Relaxed structures from a DFT study of SiH3SiHSiH3 adsorbed on Si-terminated C54-TiSi2(111)

They can include metastable forms and reference structures, such as a clean host or a free molecule. Learned potentials proposed many of the starting structures, and made any amorphous part.

A slab (H7Si51Ti24), relaxed in rev-vdW-DF2 with the first 30 atoms held:
82
Lattice="11.8869 0 0 -3.2621 11.4608 0 0 0 25" pbc="T T F"
Si 0.07 2.651 6
Si 6.014 2.651 6
Si 2.945 6.471 6
Si 8.889 6.471 6
Si -0.123 10.292 6
Si 5.82 10.292 6
Si 3.042 1.896 6.934
Si 8.986 1.896 6.934
Si -0.026 5.716 6.934
Si 5.917 5.716 6.934
Si 2.849 9.536 6.934
Si 8.792 9.536 6.934
Ti 5.072 0.384 7.256
Ti 11.016 0.384 7.256
Ti 2.004 4.204 7.256
Ti 7.947 4.204 7.256
Ti -1.065 8.024 7.256
Ti 4.879 8.024 7.256
Ti -0.968 3.448 8.19
Ti 4.975 3.448 8.19
Ti 1.907 7.269 8.19
Ti 7.85 7.269 8.19
Ti -1.162 11.089 8.19
Ti 4.782 11.089 8.19
Si 1.062 1.936 8.512
Si 7.005 1.936 8.512
Si 3.937 5.757 8.512
Si 9.88 5.757 8.512
Si 0.868 9.577 8.512
Si 6.812 9.577 8.512
Si 3.969 1.223 9.432
Si 9.921 1.241 9.427
Si 0.942 5.063 9.43
Si 6.828 5.05 9.441
Si -2.165 8.848 9.456
Si 3.798 8.858 9.458
Si 2.927 3.472 9.722
Si 8.79 3.492 9.673
Si -0.155 7.286 9.726
Si 5.793 7.288 9.73
Si 2.702 11.107 9.736
Si 8.649 11.121 9.76
Si 5.876 2.69 10.533
Si 0.087 2.795 10.502
Si -0.239 10.344 10.518
Si 5.745 10.382 10.537
Si 2.828 6.522 10.55
Si 8.76 6.499 10.554
Ti 1.984 1.167 11.118
Ti 7.932 1.191 11.114
Ti -1.045 5.039 11.1
Ti 4.849 4.983 11.135
Ti 1.793 8.823 11.133
Ti 7.731 8.792 11.137
Si 9.939 2.753 11.871
Ti 1.867 4.317 11.864
Ti 4.756 8.049 11.905
Ti -1.21 8.062 11.904
Ti 4.921 0.444 12.002
Ti 7.867 4.151 12.028
Ti 10.884 0.44 12.075
Si 6.715 6.508 12.243
Si -2.316 10.351 12.207
Si 3.652 10.378 12.152
Si 3.716 2.735 12.257
Si 0.754 6.587 12.263
Si 0.322 2.626 12.866
Si 5.995 2.707 12.905
Si 9.048 6.392 12.918
Si 3.075 6.456 12.923
Si 5.968 10.094 12.88
Si -0.001 10.173 12.854
Si 8.324 1.803 13.634
H 4.738 0.072 13.846
H 8.543 3.41 13.848
H 11.419 0.209 13.909
Si 6.136 0.754 14.467
Si 10.234 0.897 14.749
H 3.537 10.98 15.024
H 11.002 1.939 15.515
H 5.447 1.396 15.643
H 6.587 11.265 15.7

A slab (H7Si51Ti24), relaxed in rev-vdW-DF2 with the first 30 atoms held:
82
Lattice="11.8869 0 0 -3.2621 11.4608 0 0 0 25" pbc="T T F"
Si 0.07 2.651 6
Si 6.014 2.651 6
Si 2.945 6.471 6
Si 8.889 6.471 6
Si -0.123 10.292 6
Si 5.82 10.292 6
Si 3.042 1.896 6.934
Si 8.986 1.896 6.934
Si -0.026 5.716 6.934
Si 5.917 5.716 6.934
Si 2.849 9.536 6.934
Si 8.792 9.536 6.934
Ti 5.072 0.384 7.256
Ti 11.016 0.384 7.256
Ti 2.004 4.204 7.256
Ti 7.947 4.204 7.256
Ti -1.065 8.024 7.256
Ti 4.879 8.024 7.256
Ti -0.968 3.448 8.19
Ti 4.975 3.448 8.19
Ti 1.907 7.269 8.19
Ti 7.85 7.269 8.19
Ti -1.162 11.089 8.19
Ti 4.782 11.089 8.19
Si 1.062 1.936 8.512
Si 7.005 1.936 8.512
Si 3.937 5.757 8.512
Si 9.88 5.757 8.512
Si 0.868 9.577 8.512
Si 6.812 9.577 8.512
Si 6.868 5.026 9.447
Si 4 1.205 9.46
Si 9.937 1.209 9.456
Si 0.934 5.035 9.456
Si 3.804 8.85 9.46
Si -2.158 8.856 9.451
Si 2.924 3.449 9.732
Si 8.863 3.456 9.723
Si -0.159 7.277 9.743
Si 5.8 7.27 9.721
Si 2.732 11.09 9.729
Si 8.671 11.098 9.734
Si -0.047 2.692 10.541
Si 5.888 2.695 10.546
Si 2.844 6.529 10.546
Si -0.255 10.32 10.531
Si 5.697 10.343 10.541
Si 8.784 6.549 10.599
Ti 1.993 1.177 11.125
Ti 7.934 1.181 11.125
Ti -1.073 4.997 11.113
Ti 4.879 5.006 11.126
Ti 1.798 8.824 11.135
Ti 7.732 8.83 11.115
Ti 10.869 0.448 11.897
Ti 4.951 0.451 11.889
Ti 7.798 4.234 11.889
Ti 1.875 4.254 11.897
Ti 4.763 8.072 11.902
Ti -1.2 8.069 11.983
Si 9.769 2.738 12.24
Si 0.783 6.547 12.2
Si 6.787 6.579 12.217
Si 3.826 2.745 12.257
Si -2.337 10.393 12.26
Si 3.626 10.377 12.263
Si 0.213 2.605 12.905
Si 6.161 2.594 12.915
Si 3.104 6.407 12.911
Si 5.962 10.242 12.9
Si 0.004 10.325 12.873
Si 9.106 6.124 12.994
H -0.791 8.248 13.905
Si -1.81 7.34 14.706
H 0.029 4.799 15.288
H 7.262 8.698 15.3
H -2.759 10.209 15.709
Si 8.644 8.803 15.858
Si -0.352 6.045 16.017
H 0.884 6.825 16.334
H -1.048 5.686 17.289
H 8.621 8.437 17.307

A slab (H7Si51Ti24), relaxed in rev-vdW-DF2 with the first 30 atoms held:
82
Lattice="11.8869 0 0 -3.2621 11.4608 0 0 0 25" pbc="T T F"
Si 0.07 2.651 6
Si 6.014 2.651 6
Si 2.945 6.471 6
Si 8.889 6.471 6
Si -0.123 10.292 6
Si 5.82 10.292 6
Si 3.042 1.896 6.934
Si 8.986 1.896 6.934
Si -0.026 5.716 6.934
Si 5.917 5.716 6.934
Si 2.849 9.536 6.934
Si 8.792 9.536 6.934
Ti 5.072 0.384 7.256
Ti 11.016 0.384 7.256
Ti 2.004 4.204 7.256
Ti 7.947 4.204 7.256
Ti -1.065 8.024 7.256
Ti 4.879 8.024 7.256
Ti -0.968 3.448 8.19
Ti 4.975 3.448 8.19
Ti 1.907 7.269 8.19
Ti 7.85 7.269 8.19
Ti -1.162 11.089 8.19
Ti 4.782 11.089 8.19
Si 1.062 1.936 8.512
Si 7.005 1.936 8.512
Si 3.937 5.757 8.512
Si 9.88 5.757 8.512
Si 0.868 9.577 8.512
Si 6.812 9.577 8.512
Si 3.982 1.228 9.454
Si 9.939 1.216 9.454
Si 0.922 5.035 9.452
Si 6.872 5.029 9.456
Si -2.147 8.851 9.454
Si 3.802 8.851 9.465
Si 2.912 3.463 9.737
Si 8.866 3.455 9.726
Si -0.157 7.27 9.722
Si 5.794 7.27 9.729
Si 8.674 11.103 9.736
Si 2.696 11.107 9.759
Si -0.049 2.701 10.542
Si 5.886 2.685 10.523
Si 2.822 6.519 10.539
Si 8.767 6.52 10.538
Si -0.234 10.364 10.509
Si 5.738 10.361 10.51
Ti 1.992 1.185 11.148
Ti 7.944 1.186 11.131
Ti -1.079 5.006 11.117
Ti 4.865 5.003 11.131
Ti 1.786 8.817 11.112
Ti 7.732 8.819 11.123
Ti 10.861 0.47 11.883
Ti 1.834 4.28 11.895
Ti 7.827 4.291 11.877
Ti -1.228 8.085 11.882
Ti 4.742 8.079 11.893
Ti 4.909 0.471 12.003
Si 0.729 6.581 12.25
Si 3.774 2.775 12.28
Si 9.739 2.758 12.267
Si 6.682 6.565 12.251
Si 3.592 10.342 12.345
Si -2.38 10.389 12.272
Si -0.069 10.217 12.84
Si 0.185 2.623 12.904
Si 6.099 2.746 12.861
Si 9.012 6.44 12.905
Si 3.06 6.453 12.899
Si 5.968 10.239 12.865
H 4.864 0.505 14.104
Si 2.879 11.151 14.458
H 8.72 1.621 14.957
H 1.283 8.418 15.123
Si 7.562 1.08 15.726
Si 2.169 9.383 15.841
H 6.776 2.212 16.308
H 3.397 8.669 16.307
H 8.077 0.235 16.849
H 1.442 9.915 17.035

A slab (H7Si51Ti24), relaxed in rev-vdW-DF2 with the first 30 atoms held:
82
Lattice="11.8869 0 0 -3.2621 11.4608 0 0 0 25" pbc="T T F"
Si 0.07 2.651 6
Si 6.014 2.651 6
Si 2.945 6.471 6
Si 8.889 6.471 6
Si -0.123 10.292 6
Si 5.82 10.292 6
Si 3.042 1.896 6.934
Si 8.986 1.896 6.934
Si -0.026 5.716 6.934
Si 5.917 5.716 6.934
Si 2.849 9.536 6.934
Si 8.792 9.536 6.934
Ti 5.072 0.384 7.256
Ti 11.016 0.384 7.256
Ti 2.004 4.204 7.256
Ti 7.947 4.204 7.256
Ti -1.065 8.024 7.256
Ti 4.879 8.024 7.256
Ti -0.968 3.448 8.19
Ti 4.975 3.448 8.19
Ti 1.907 7.269 8.19
Ti 7.85 7.269 8.19
Ti -1.162 11.089 8.19
Ti 4.782 11.089 8.19
Si 1.062 1.936 8.512
Si 7.005 1.936 8.512
Si 3.937 5.757 8.512
Si 9.88 5.757 8.512
Si 0.868 9.577 8.512
Si 6.812 9.577 8.512
Si -2.15 8.866 9.45
Si 3.998 1.211 9.459
Si 9.935 1.213 9.457
Si 0.927 5.033 9.464
Si 6.864 5.029 9.457
Si 3.806 8.853 9.454
Si 8.855 3.45 9.728
Si 2.923 3.457 9.739
Si -0.171 7.28 9.738
Si 5.803 7.277 9.737
Si 2.728 11.093 9.735
Si 8.666 11.101 9.729
Si -0.049 2.695 10.533
Si 5.886 2.699 10.541
Si 2.848 6.523 10.515
Si 8.768 6.529 10.532
Si -0.237 10.341 10.533
Si 5.7 10.343 10.539
Ti 1.987 1.181 11.129
Ti 7.93 1.183 11.124
Ti -1.088 4.988 11.099
Ti 4.867 5.006 11.142
Ti 1.812 8.819 11.116
Ti 7.741 8.824 11.135
Ti 4.933 0.453 11.895
Ti 10.864 0.452 11.894
Ti 1.858 4.273 11.903
Ti 7.794 4.269 11.894
Ti 4.736 8.101 11.889
Ti -1.204 8.086 11.958
Si -2.331 10.399 12.235
Si 3.803 2.745 12.261
Si 9.745 2.753 12.255
Si 0.685 6.548 12.317
Si 6.679 6.575 12.273
Si 3.604 10.391 12.278
Si 0.192 2.616 12.888
Si 6.14 2.613 12.903
Si 9.013 6.405 12.881
Si 3.038 6.466 12.869
Si -0.001 10.271 12.889
Si 5.943 10.258 12.899
Si -0.266 7.578 14.528
H 0.962 8.329 14.991
H -1.197 4.577 15.211
H -2.542 9.783 15.235
H 1.207 4.824 15.459
Si -0.111 5.502 15.665
H 8.705 7.507 15.778
Si -2.046 8.486 15.794
H -0.29 5.743 17.133
H -1.625 8.703 17.215

A slab (H7Si51Ti24), relaxed in rev-vdW-DF2 with the first 30 atoms held:
82
Lattice="11.8869 0 0 -3.2621 11.4608 0 0 0 25" pbc="T T F"
Si 0.07 2.651 6
Si 6.014 2.651 6
Si 2.945 6.471 6
Si 8.889 6.471 6
Si -0.123 10.292 6
Si 5.82 10.292 6
Si 3.042 1.896 6.934
Si 8.986 1.896 6.934
Si -0.026 5.716 6.934
Si 5.917 5.716 6.934
Si 2.849 9.536 6.934
Si 8.792 9.536 6.934
Ti 5.072 0.384 7.256
Ti 11.016 0.384 7.256
Ti 2.004 4.204 7.256
Ti 7.947 4.204 7.256
Ti -1.065 8.024 7.256
Ti 4.879 8.024 7.256
Ti -0.968 3.448 8.19
Ti 4.975 3.448 8.19
Ti 1.907 7.269 8.19
Ti 7.85 7.269 8.19
Ti -1.162 11.089 8.19
Ti 4.782 11.089 8.19
Si 1.062 1.936 8.512
Si 7.005 1.936 8.512
Si 3.937 5.757 8.512
Si 9.88 5.757 8.512
Si 0.868 9.577 8.512
Si 6.812 9.577 8.512
Si 6.853 5.048 9.443
Si 3.988 1.207 9.452
Si 9.921 1.222 9.459
Si 0.926 5.036 9.457
Si -2.148 8.854 9.461
Si 3.794 8.851 9.453
Si 2.926 3.456 9.721
Si 8.846 3.472 9.748
Si -0.151 7.275 9.743
Si 5.791 7.282 9.723
Si 2.712 11.091 9.728
Si 8.663 11.103 9.746
Si -0.036 2.692 10.477
Si 5.892 2.718 10.523
Si 2.826 6.526 10.541
Si 8.768 6.514 10.54
Si -0.243 10.34 10.543
Si 5.702 10.358 10.506
Ti 1.996 1.189 11.136
Ti 7.903 1.175 11.1
Ti 4.862 5.004 11.123
Ti 1.792 8.825 11.129
Ti 7.727 8.816 11.133
Ti -1.069 4.991 11.159
Ti 4.922 0.461 11.893
Ti 1.897 4.32 11.861
Ti 7.795 4.26 11.947
Ti -1.205 8.089 11.904
Ti 4.717 8.08 11.885
Ti 10.884 0.455 12.002
Si 6.67 6.575 12.24
Si -2.327 10.373 12.239
Si 3.792 2.761 12.262
Si 0.731 6.58 12.274
Si 3.593 10.396 12.264
Si 9.647 2.659 12.473
Si 0.23 2.728 12.782
Si 5.915 10.191 12.833
Si 6.117 2.627 12.873
Si 9 6.448 12.895
Si 3.064 6.46 12.91
Si 0.005 10.264 12.908
H 11.205 0.241 13.85
Si 8.587 3.649 14.401
Si 10.194 1.362 14.487
H -0.572 5.141 15.203
H 9.244 0.526 15.293
H 7.757 2.766 15.305
H 11.212 1.98 15.404
Si 10 4.857 15.855
H 9.374 6.157 16.253
H 10.231 4.05 17.093
